Relaxed surfaces of Hg2TaGaO6 (R-3)

Miller indices refer to the conventional cell with roughly a = 5.4 Å, c = 13.8 Å. A slab's termination, or an adsorbate's site, needn't be the most stable one. Unless it was free, the lattice is the bulk crystal's, which may come from another functional.

A (10-14) slab (6 Ga, 12 Hg, 36 O and 6 Ta atoms), relaxed in r2SCAN+rVV10 with the first 24 atoms held:
60
Lattice="5.4159 0 0 0 7.7396 0 0 0 31.9711" pbc="T T F"
O 1.59 3.66 12.977
O 3.824 7.526 12.985
O 1.118 0.449 13.468
O 4.3 4.323 13.46
Ga 2.708 0.08 14.604
Hg 0 1.993 14.633
O 3.182 2.011 14.607
Ta 2.708 3.95 14.604
Hg 0 5.906 14.574
O 2.234 5.888 14.601
O 1.116 3.576 15.748
O 4.298 7.45 15.74
O 1.592 0.373 16.223
O 3.826 4.239 16.231
Hg 2.708 1.956 17.338
Ta 0 0 17.367
O 4.942 1.939 17.365
Ga 0 3.87 17.367
O 0.474 5.801 17.37
Hg 2.708 5.783 17.397
O 1.59 3.5 18.503
O 3.824 7.366 18.511
O 1.118 0.289 18.994
O 4.3 4.163 18.987
O 1.621 3.329 7.6
O 3.867 5.002 8.15
O 1.768 7.279 8.071
Hg 0.003 2.405 8.283
Hg 0.133 6.143 8.316
O 3.524 1.987 8.967
Ta 2.773 3.817 9.087
Ga 2.761 0.25 9.382
O 1.236 4.009 10.173
O 4.287 7.433 10.228
O 1.586 0.665 10.732
O 3.835 4.23 10.75
Ta 5.399 0.135 11.818
O 5.008 2.082 11.832
Ga 0.052 4.028 11.776
Hg 2.757 5.826 11.892
O 0.535 5.981 11.889
Hg 2.796 2.105 11.967
Hg 5.328 1.844 20.004
O 3.116 1.868 20.139
O 2.173 5.709 20.082
Hg 5.367 5.863 20.079
Ta 2.725 3.815 20.153
Ga 2.656 7.661 20.195
O 1.122 3.285 21.239
O 4.288 7.46 21.221
O 3.837 4.257 21.743
O 1.472 7.681 21.798
Ga 5.363 3.699 22.589
Ta 5.351 0.133 22.884
O 4.6 1.962 23.004
Hg 2.705 1.545 23.688
Hg 2.575 5.546 23.655
O 4.256 6.687 23.822
O 0.94 4.41 23.9
O 1.087 0.621 24.371
